Relaxed structures: P-6m2 MoP(0001) on Pbcn CaNb2O6(100)

10 cells of MoP(0001) on 3 of CaNb2O6(100), with [10-10] along [010]; the film is strained by +2.6% and −3.3% in the plane and +0.4% along its normal. The learned potential PET-MAD placed the film on the substrate, for up to three pairs of terminations. DFT then relaxed up to 6 Å on each side of the interface, with the rest of the substrate held and the rest of the film rigid, and the same atoms of each slab alone.

The strained slab of P-6m2 MoP(0001) alone (40 Mo and 40 P atoms), relaxed in r2SCAN+rVV10:
80
Lattice="0 5.7365 0 -15.6189 0 0 0 0 25.6" pbc="T T F"
Mo -15.354 0.224 7.288
Mo -12.231 0.224 7.288
Mo -9.108 0.224 7.288
Mo -5.983 0.224 7.288
Mo -2.86 0.224 7.288
Mo -13.792 3.092 7.288
Mo -10.67 3.092 7.288
Mo -7.545 3.092 7.288
Mo -4.421 3.092 7.288
Mo -1.298 3.092 7.288
P -15.355 2.08 8.688
P -12.231 2.08 8.69
P -9.107 2.08 8.689
P -5.984 2.08 8.689
P -2.86 2.08 8.689
P -13.793 4.948 8.689
P -10.669 4.948 8.689
P -7.545 4.948 8.688
P -4.422 4.948 8.689
P -1.298 4.948 8.688
Mo -15.355 0.203 10.368
Mo -12.231 0.203 10.368
Mo -9.107 0.203 10.368
Mo -5.984 0.203 10.368
Mo -2.86 0.203 10.368
Mo -13.793 3.072 10.368
Mo -10.669 3.072 10.368
Mo -7.545 3.072 10.368
Mo -4.422 3.072 10.368
Mo -1.298 3.072 10.368
P -15.355 2.085 11.949
P -12.231 2.085 11.949
P -9.107 2.085 11.949
P -5.984 2.085 11.949
P -2.86 2.085 11.949
P -13.793 4.954 11.949
P -10.669 4.954 11.949
P -7.545 4.954 11.949
P -4.422 4.954 11.949
P -1.298 4.954 11.949
Mo -15.355 0.206 13.554
Mo -12.231 0.206 13.554
Mo -9.107 0.206 13.554
Mo -5.984 0.206 13.554
Mo -2.86 0.206 13.554
Mo -13.793 3.075 13.554
Mo -10.669 3.075 13.554
Mo -7.545 3.075 13.554
Mo -4.422 3.075 13.554
Mo -1.298 3.075 13.554
P -15.357 2.094 15.155
P -12.233 2.094 15.155
P -9.109 2.094 15.155
P -5.985 2.094 15.155
P -2.861 2.094 15.155
P -13.795 4.962 15.155
P -10.671 4.962 15.155
P -7.547 4.962 15.155
P -4.423 4.962 15.155
P -1.3 4.962 15.155
Mo -15.355 0.204 16.742
Mo -12.232 0.204 16.742
Mo -9.108 0.204 16.742
Mo -5.984 0.204 16.742
Mo -2.86 0.204 16.742
Mo -13.794 3.073 16.742
Mo -10.67 3.073 16.742
Mo -7.546 3.073 16.742
Mo -4.422 3.073 16.742
Mo -1.298 3.073 16.742
P -15.355 2.088 18.343
P -12.231 2.088 18.343
P -9.107 2.088 18.343
P -5.983 2.088 18.343
P -2.859 2.088 18.343
P -13.793 4.956 18.343
P -10.669 4.956 18.343
P -7.545 4.956 18.343
P -4.421 4.956 18.343
P -1.298 4.956 18.343

The interface (18 Ca, 40 Mo, 36 Nb, 108 O and 40 P atoms), relaxed in r2SCAN+rVV10:
242
Lattice="0 5.7365 0 -15.6189 0 0 0 0 50.4" pbc="T T F"
Ca -11.64 4.185 7.529
Ca -6.434 4.185 7.529
Ca -1.227 4.185 7.529
O -12.452 2.338 8.314
O -7.246 2.338 8.314
O -2.04 2.338 8.314
O -10.555 0.3 8.52
O -5.349 0.3 8.52
O -0.143 0.3 8.52
O -15.035 3.453 8.452
O -9.829 3.453 8.452
O -4.622 3.453 8.452
O -13.069 5.35 8.617
O -7.862 5.35 8.617
O -2.656 5.35 8.617
Nb -11.971 1.117 9.507
Nb -6.765 1.117 9.507
Nb -1.558 1.117 9.507
Nb -14.569 4.713 9.618
Nb -9.363 4.713 9.618
Nb -4.157 4.713 9.618
O -13.682 0.835 10.701
O -8.476 0.835 10.701
O -3.269 0.835 10.701
O -11.066 4.96 10.751
O -5.86 4.96 10.751
O -0.654 4.96 10.751
O -11.067 2.091 10.927
O -5.861 2.091 10.927
O -0.654 2.091 10.927
O -13.665 3.67 10.974
O -8.458 3.67 10.974
O -3.252 3.67 10.974
Nb -14.582 1.801 12.117
Nb -9.375 1.801 12.117
Nb -4.169 1.801 12.117
Nb -11.973 3.944 12.121
Nb -6.767 3.944 12.121
Nb -1.561 3.944 12.121
O -13.075 2.479 13.109
O -7.869 2.479 13.109
O -2.663 2.479 13.109
O -10.472 3.258 13.109
O -5.266 3.258 13.109
O -0.059 3.258 13.109
O -15.129 0.541 13.261
O -9.922 0.541 13.261
O -4.716 0.541 13.261
O -12.525 5.195 13.261
O -7.319 5.195 13.261
O -2.113 5.195 13.261
Ca -11.714 1.287 14.59
Ca -6.508 1.287 14.59
Ca -1.302 1.287 14.59
Ca -14.317 4.449 14.59
Ca -9.111 4.449 14.59
Ca -3.905 4.449 14.59
O -13.506 0.541 15.919
O -8.3 0.541 15.919
O -3.093 0.541 15.919
O -10.903 5.195 15.919
O -5.697 5.195 15.919
O -0.49 5.195 15.919
O -15.559 2.479 16.071
O -10.353 2.479 16.071
O -5.147 2.479 16.071
O -12.956 3.258 16.071
O -7.75 3.258 16.071
O -2.544 3.258 16.071
Nb -14.057 1.794 17.062
Nb -8.851 1.794 17.062
Nb -3.645 1.794 17.062
Nb -11.454 3.942 17.062
Nb -6.248 3.942 17.062
Nb -1.041 3.942 17.062
O -12.369 2.077 18.226
O -7.163 2.077 18.226
O -1.957 2.077 18.226
O -14.972 3.659 18.226
O -9.766 3.659 18.226
O -4.56 3.659 18.226
O -14.972 0.791 18.444
O -9.766 0.791 18.444
O -4.56 0.791 18.444
O -12.369 4.945 18.444
O -7.163 4.945 18.444
O -1.957 4.945 18.444
Nb -11.454 1.074 19.608
Nb -6.248 1.074 19.608
Nb -1.041 1.074 19.608
Nb -14.057 4.662 19.608
Nb -8.851 4.662 19.608
Nb -3.645 4.662 19.608
O -12.956 0.39 20.599
O -7.75 0.39 20.599
O -2.544 0.39 20.599
O -15.559 5.347 20.599
O -10.353 5.347 20.599
O -5.147 5.347 20.599
O -10.903 2.327 20.752
O -5.697 2.327 20.752
O -0.49 2.327 20.752
O -13.506 3.41 20.752
O -8.3 3.41 20.752
O -3.093 3.41 20.752
Ca -14.317 1.581 22.08
Ca -9.111 1.581 22.08
Ca -3.905 1.581 22.08
Ca -11.714 4.156 22.08
Ca -6.508 4.156 22.08
Ca -1.302 4.156 22.08
O -12.525 2.327 23.409
O -7.319 2.327 23.409
O -2.113 2.327 23.409
O -15.129 3.41 23.409
O -9.922 3.41 23.409
O -4.716 3.41 23.409
O -10.472 0.39 23.561
O -5.266 0.39 23.561
O -0.059 0.39 23.561
O -13.075 5.347 23.561
O -7.869 5.347 23.561
O -2.663 5.347 23.561
Nb -11.982 1.069 24.56
Nb -6.775 1.068 24.558
Nb -1.567 1.066 24.556
Nb -14.577 4.655 24.558
Nb -9.376 4.661 24.555
Nb -4.166 4.658 24.555
O -13.664 0.774 25.742
O -8.461 0.789 25.737
O -3.255 0.781 25.735
O -11.059 4.938 25.697
O -5.848 4.937 25.69
O -0.642 4.928 25.694
O -13.653 3.64 25.913
O -8.447 3.649 25.911
O -3.237 3.644 25.912
O -11.066 2.045 25.959
O -5.858 2.045 25.956
O -0.651 2.025 25.965
Nb -11.965 3.903 27.075
Nb -6.754 3.905 27.071
Nb -1.543 3.894 27.077
Nb -14.589 1.728 27.173
Nb -9.377 1.77 27.159
Nb -4.173 1.759 27.153
O -13.142 2.548 28.137
O -7.936 2.581 28.142
O -2.731 2.564 28.135
O -0.037 3.244 28.059
O -10.445 3.28 28.051
O -5.243 3.269 28.055
O -12.457 5.163 28.226
O -7.236 5.197 28.189
O -2.034 5.176 28.203
O -15.064 0.481 28.337
O -9.88 0.537 28.323
O -4.668 0.522 28.317
Ca -14.229 4.372 29.248
Ca -3.831 4.438 29.213
Ca -9.024 4.462 29.206
P -10.939 0.196 31.757
P -7.852 0.215 31.759
P -4.708 0.229 31.774
P -1.589 0.194 31.756
P -14.081 0.257 31.782
P -9.416 3.018 31.779
P -3.111 3.032 31.78
P -12.493 3.076 31.764
P -6.287 3.079 31.766
P -0.058 3.066 31.761
Mo -6.279 1.188 33.347
Mo -14.081 4.067 33.349
Mo -12.502 1.196 33.355
Mo -9.402 1.185 33.384
Mo -3.139 1.188 33.375
Mo -0.04 1.197 33.361
Mo -10.956 4.053 33.378
Mo -7.839 4.055 33.365
Mo -4.709 4.056 33.355
Mo -1.585 4.055 33.382
P -14.08 0.202 34.97
P -10.961 0.196 34.991
P -7.831 0.195 34.983
P -4.714 0.196 34.977
P -1.585 0.198 34.99
P -12.524 3.071 34.98
P -9.395 3.066 34.993
P -6.272 3.068 34.974
P -3.151 3.068 34.989
P -0.02 3.072 34.983
Mo -12.522 1.182 36.565
Mo -9.395 1.178 36.57
Mo -6.271 1.181 36.563
Mo -3.15 1.179 36.568
Mo -0.022 1.181 36.565
Mo -14.081 4.05 36.565
Mo -10.96 4.048 36.571
Mo -7.832 4.047 36.568
Mo -4.712 4.047 36.566
Mo -1.585 4.048 36.57
P -14.082 0.191 38.173
P -10.958 0.191 38.173
P -7.834 0.191 38.173
P -4.71 0.191 38.173
P -1.587 0.191 38.173
P -12.52 3.059 38.173
P -9.396 3.059 38.173
P -6.272 3.059 38.173
P -3.148 3.059 38.173
P -0.025 3.059 38.173
Mo -12.519 1.174 39.755
Mo -9.396 1.174 39.755
Mo -6.272 1.174 39.755
Mo -3.148 1.174 39.755
Mo -0.024 1.174 39.755
Mo -14.081 4.042 39.755
Mo -10.957 4.042 39.755
Mo -7.834 4.042 39.755
Mo -4.71 4.042 39.755
Mo -1.586 4.042 39.755
P -14.081 0.194 41.423
P -10.957 0.194 41.423
P -7.833 0.194 41.423
P -4.709 0.194 41.423
P -1.586 0.194 41.423
P -12.519 3.063 41.423
P -9.395 3.063 41.423
P -6.271 3.063 41.423
P -3.147 3.063 41.423
P -0.024 3.063 41.423
Mo -12.518 1.201 42.855
Mo -9.394 1.201 42.855
Mo -6.27 1.201 42.855
Mo -3.147 1.201 42.855
Mo -0.023 1.201 42.855
Mo -14.08 4.07 42.855
Mo -10.956 4.07 42.855
Mo -7.832 4.07 42.855
Mo -4.708 4.07 42.855
Mo -1.585 4.07 42.855

The strained slab of P-6m2 MoP(0001) alone (40 Mo and 40 P atoms), relaxed in r2SCAN+rVV10:
80
Lattice="0 5.7365 0 -15.6189 0 0 0 0 25.6" pbc="T T F"
P -14.081 0.223 7.258
P -10.957 0.223 7.258
P -7.833 0.223 7.258
P -4.71 0.223 7.258
P -1.586 0.223 7.258
P -12.519 3.091 7.258
P -9.395 3.091 7.258
P -6.271 3.091 7.258
P -3.148 3.091 7.258
P -0.024 3.091 7.258
Mo -12.519 1.213 8.85
Mo -9.395 1.213 8.85
Mo -6.271 1.213 8.85
Mo -3.148 1.213 8.85
Mo -0.024 1.213 8.85
Mo -14.081 4.081 8.85
Mo -10.957 4.081 8.85
Mo -7.833 4.081 8.85
Mo -4.71 4.081 8.85
Mo -1.586 4.081 8.85
P -14.081 0.222 10.473
P -10.957 0.222 10.473
P -7.833 0.222 10.473
P -4.71 0.222 10.473
P -1.586 0.222 10.473
P -12.519 3.09 10.473
P -9.395 3.09 10.473
P -6.271 3.09 10.473
P -3.148 3.09 10.473
P -0.024 3.09 10.473
Mo -12.519 1.203 12.054
Mo -9.395 1.203 12.054
Mo -6.271 1.203 12.054
Mo -3.148 1.203 12.054
Mo -0.024 1.203 12.054
Mo -14.081 4.071 12.054
Mo -10.957 4.071 12.054
Mo -7.833 4.071 12.054
Mo -4.71 4.071 12.054
Mo -1.586 4.071 12.054
P -14.081 0.214 13.661
P -10.957 0.214 13.661
P -7.833 0.214 13.661
P -4.71 0.214 13.661
P -1.586 0.214 13.661
P -12.519 3.083 13.661
P -9.395 3.083 13.661
P -6.271 3.083 13.661
P -3.148 3.083 13.661
P -0.024 3.083 13.661
Mo -12.519 1.197 15.243
Mo -9.395 1.197 15.243
Mo -6.271 1.197 15.243
Mo -3.147 1.197 15.243
Mo -0.023 1.197 15.243
Mo -14.081 4.066 15.243
Mo -10.957 4.066 15.243
Mo -7.833 4.066 15.243
Mo -4.709 4.066 15.243
Mo -1.585 4.066 15.243
P -14.08 0.218 16.911
P -10.956 0.218 16.911
P -7.832 0.218 16.911
P -4.709 0.218 16.911
P -1.585 0.218 16.911
P -12.518 3.086 16.911
P -9.394 3.086 16.911
P -6.271 3.086 16.911
P -3.147 3.086 16.911
P -0.023 3.086 16.911
Mo -12.517 1.225 18.342
Mo -9.393 1.225 18.342
Mo -6.27 1.225 18.342
Mo -3.146 1.225 18.342
Mo -0.022 1.225 18.342
Mo -14.079 4.093 18.342
Mo -10.955 4.093 18.342
Mo -7.832 4.093 18.342
Mo -4.708 4.093 18.342
Mo -1.584 4.093 18.342
